Relaxed surfaces of CaSiTeO6 (P6322)

Miller indices refer to the conventional cell with roughly a = 4.9 Å, c = 10.2 Å. A slab's termination, or an adsorbate's site, needn't be the most stable one. Unless it was free, the lattice is the bulk crystal's, which may come from another functional.

A (10-12) slab (8 Ca, 48 O, 8 Si and 8 Te atoms), relaxed in r2SCAN:
72
Lattice="4.9096 0 0 0 13.3322 0 0 0 27.0466" pbc="T T F"
O 4.408 9.497 7.511
O 3.915 0.181 7.625
O 3.319 6.881 7.581
O 3.011 2.603 7.668
O 0.943 6.231 8.25
Te 4.823 7.86 8.2
Si 2.597 1.203 8.316
O 1.682 12.93 8.277
Ca 4.692 3.799 8.518
Ca 2.567 10.69 8.633
O 1.626 8.458 8.846
O 1.022 1.789 8.948
Si 2.41 6.847 9.093
Te 0.068 0.141 9.167
O 3.001 5.204 9.461
O 4.376 11.692 9.676
O 3.394 1.061 9.842
O 3.869 7.739 9.814
O 0.749 4.124 10.784
O 1.736 6.777 10.752
O 1.542 10.759 10.797
O 0.708 13.263 10.977
Te 2.368 5.031 11.268
Si 0.068 11.652 11.358
O 3.365 3.426 11.643
O 4.127 10.081 11.654
Ca 2.453 1.205 11.952
Ca 4.905 7.856 11.988
O 3.96 5.697 12.125
O 3.51 12.355 12.14
Si 4.836 4.145 12.378
Te 2.511 10.742 12.457
O 0.6 2.515 12.754
O 1.383 5.064 12.914
O 0.91 11.689 12.93
O 1.833 9.009 12.959
O 3.365 1.415 14.116
O 4.288 4.095 14.087
O 3.838 8.041 14.132
O 3.055 10.59 14.293
Te 0.056 2.362 14.59
Si 2.382 8.959 14.669
O 1.055 0.75 14.907
O 1.505 7.408 14.922
Ca 2.45 5.248 15.059
Ca 4.908 11.899 15.095
O 1.672 3.023 15.392
O 0.91 9.679 15.404
Si 2.523 1.452 15.689
Te 4.823 8.074 15.779
O 3.163 13.174 16.069
O 3.997 2.345 16.25
O 4.191 6.327 16.295
O 3.203 8.98 16.263
O 1.414 5.365 17.233
O 0.939 12.044 17.204
O 1.921 1.412 17.37
O 0.546 7.9 17.586
Te 2.523 12.963 17.88
Si 4.864 6.257 17.953
O 3.477 11.315 18.098
O 4.081 4.646 18.201
Ca 0.112 2.414 18.413
Ca 2.238 9.306 18.529
Si 0.142 11.901 18.731
O 4.137 0.174 18.769
Te 2.369 5.245 18.846
O 3.398 6.873 18.797
O 0.556 10.501 19.379
O 1.46 12.924 19.422
O 1.953 3.608 19.535
O 0.865 6.224 19.466

A (11-24) slab (12 Ca, 72 O, 12 Si and 12 Te atoms), relaxed in r2SCAN:
108
Lattice="8.5038 0 0 0 14.2075 0 0 0 26.2089" pbc="T T F"
O 4.264 1.698 7.676
O 4.314 8.249 8.07
O 2.545 3.479 8.369
O 6.118 3.702 8.359
O 1.54 10.318 8.433
O 6.685 7.794 8.541
O 6.506 10.461 8.618
O 1.708 7.464 8.674
Ca 4.038 5.082 8.755
O 2.694 0.285 8.914
Si 2.934 2.025 8.914
Te 5.678 2.008 8.863
Te 2.746 9.043 8.869
Si 5.605 9.155 8.914
Ca 5.07 12.236 8.969
O 5.982 0.124 9.094
O 8.443 13.976 9.291
O 4.167 10.215 9.366
O 7.112 1.926 10.135
O 1.641 2.01 10.148
O 4.242 2.255 10.079
O 0.027 6.046 10.05
Ca 8.4 10.815 10.117
Te 7.032 7.232 10.314
Te 1.453 0.107 10.38
Ca 0.12 3.734 10.406
O 2.563 5.834 10.374
O 5.703 5.831 10.371
Si 1.376 7.176 10.404
Si 7.178 0.155 10.458
O 0.048 8.386 10.606
O 5.756 8.688 10.558
O 2.574 8.513 10.673
O 6.86 12.597 10.73
O 1.698 12.462 10.831
O 4.223 12.41 11.104
O 8.475 0.38 11.611
O 5.954 0.352 11.797
O 2.71 0.191 11.853
O 4.306 4.385 11.962
O 6.853 4.228 12.061
Si 5.635 5.568 12.158
O 1.449 6.905 12.184
O 6.847 6.867 12.204
Si 2.858 12.675 12.211
O 1.545 4.096 12.276
Te 2.803 5.543 12.267
Ca 4.273 9.121 12.284
Te 5.684 12.719 12.298
Ca 4.178 1.96 12.389
O 4.288 6.74 12.465
O 2.781 10.91 12.561
O 5.885 10.853 12.707
O 8.432 10.605 12.772
O 4.18 13.037 13.437
O 1.633 12.789 13.502
O 7.033 12.732 13.648
O 0.036 2.695 13.744
Ca 8.43 7.475 13.82
Ca 0.021 0.314 13.925
Te 7.055 3.892 13.942
O 5.797 5.338 13.933
Te 1.432 10.924 13.911
O 5.701 2.53 14.025
O 2.596 2.568 14.005
Si 7.109 10.967 13.998
Si 1.383 3.867 14.051
O 2.601 5.207 14.148
O 0.054 5.05 14.246
O 1.702 9.083 14.412
O 6.962 9.244 14.356
O 4.223 9.055 14.598
O 8.475 11.233 15.105
O 5.95 11.18 15.378
O 6.826 0.922 15.536
O 2.608 11.045 15.479
O 4.3 1.049 15.603
O 1.504 0.747 15.651
Si 5.628 2.259 15.805
O 1.451 3.604 15.838
O 6.814 3.601 15.835
Ca 4.372 5.701 15.803
Si 2.926 9.28 15.751
Te 5.705 9.327 15.829
Te 2.781 2.203 15.895
O 8.494 7.179 16.13
O 5.893 7.425 16.061
O 2.86 7.509 16.074
Ca 4.148 12.828 16.092
O 4.279 3.389 16.159
O 8.419 13.428 16.843
O 4.191 9.666 16.918
O 1.73 9.311 17.115
Ca 0.819 11.406 17.24
Si 1.353 0.28 17.295
Te 6.998 0.391 17.34
Te 1.426 7.427 17.346
Si 7.186 7.409 17.295
O 6.946 9.15 17.295
O 5.96 1.971 17.535
Ca 8.29 4.352 17.454
O 2.255 13.181 17.591
O 2.433 1.641 17.668
O 1.866 5.732 17.85
O 6.796 5.956 17.84
O 5.792 13.324 17.776
O 0.062 1.186 18.139
O 0.012 7.737 18.532

A (0001) slab (4 Ca, 24 O, 4 Si and 4 Te atoms), relaxed in r2SCAN:
36
Lattice="4.9096 0 0 0 8.5038 0 0 0 25.2881" pbc="T T F"
Ca 4.878 8.492 7.987
O 2.981 0.049 8.994
O 1.009 1.567 9.01
O 3.35 2.516 8.969
O 0.599 4.358 9.042
O 3.485 5.89 9.024
O 0.876 6.864 9.061
Te 4.893 2.878 10.02
Si 2.466 1.442 10.059
Si 4.901 5.644 10.057
Te 2.472 7.042 10.124
O 1.848 0.083 11.089
O 3.935 1.547 11.078
O 1.598 2.619 11.066
O 4.253 4.336 11.107
O 1.458 5.781 11.125
O 4.09 6.891 11.134
Ca 2.455 4.202 12.637
Ca 0 0.05 12.651
O 4.053 1.633 14.222
O 1.48 2.705 14.21
O 4.303 4.168 14.199
O 1.635 5.864 14.154
O 3.912 6.975 14.163
O 1.798 8.419 14.181
Si 0.011 2.81 15.229
Te 0.017 5.713 15.164
Si 2.446 7.112 15.232
Te 2.438 1.374 15.268
O 3.331 5.892 16.227
O 3.054 8.398 16.246
O 0.895 1.736 16.319
O 3.464 2.685 16.278
O 0.526 4.203 16.295
O 1.03 6.866 16.264
Ca 2.424 4.263 17.301

A (10-13) slab (8 Ca, 48 O, 8 Si and 8 Te atoms), relaxed in r2SCAN with the first 28 atoms held:
72
Lattice="4.9096 0 0 2.4548 16.375 0 0 0 25.2966" pbc="T T F"
Ca 2.455 12.97 10.623
O 4.293 2.228 10.709
Te 4.91 0.413 10.845
O 3.445 15.141 10.845
O 5.758 9.968 11.07
O 3.919 6.192 11.458
Si 4.91 15.684 11.734
O 1.607 0.892 11.785
O 5.526 13.996 11.767
Ca 2.455 3.127 11.956
O 1.607 5.361 12.127
O 3.071 8.632 12.145
Si 2.455 6.944 12.178
O 3.919 0.061 12.454
O 3.303 12.66 12.842
Te 4.91 5.84 13.067
O 5.9 7.488 13.067
O 4.293 4.025 13.203
Ca 4.91 9.658 13.289
O 4.293 15.291 13.376
O 5.9 11.829 13.512
Te 4.91 13.476 13.511
O 3.303 6.656 13.736
O 1.464 2.88 14.124
O 3.071 10.684 14.433
Si 2.455 12.372 14.4
O 6.516 13.955 14.451
Ca 2.455 16.19 14.622
O 5.794 14.048 7.291
O 0.868 2.915 7.534
Te 4.802 12.525 7.798
O 1.994 5.489 7.94
O 4.236 10.656 7.88
O 3.425 2.139 8.113
Te 2.394 3.752 8.305
Ca 4.542 15.7 8.303
O 3.467 13.555 8.564
O 1.449 9.45 8.795
Si 4.886 2.612 9.032
O 0.555 0.889 9.062
O 4.086 4.214 9.119
Ca 4.982 6.454 9.378
O 4.068 8.638 9.448
O 5.641 11.948 9.401
Si 4.942 10.211 9.477
O 1.436 3.33 9.864
O 5.763 15.936 10.172
Te 2.459 9.157 10.38
O 3.483 10.8 10.369
O 1.852 7.323 10.533
O 4.048 2.066 14.825
O 5.522 5.335 14.805
Si 4.916 3.629 14.887
O 3.938 13.178 15.127
O 5.819 9.395 15.357
O 1.829 0.67 15.678
Te 2.437 2.545 15.781
O 3.441 4.193 15.774
Ca 2.318 6.376 16.004
O 3.456 8.466 16.03
O 1.907 12 16.069
Te 2.501 10.145 16.205
O 0.865 3.374 16.411
O 6.391 15.682 16.57
Si 4.996 8.964 16.801
Ca 5.395 13.664 16.972
Si 2.656 0.147 17.08
O 5.423 7.44 17.16
O 4.103 10.438 17.198
O 2.984 1.751 17.472
O 6.355 9.688 17.702
O 4.306 15.436 17.92
